Relaxed crystal structures

CrRh3 (P-6m2), relaxed in r2SCAN:
{"group": "P-6m2", "cell": {"a": 2.706, "c": 8.543}, "sites": [["Cr", "1a", 0, 0, 0], ["Rh", "1b", 0, 0, 0.5], ["Rh", "2h", "1/3", "2/3", 0.24]]}
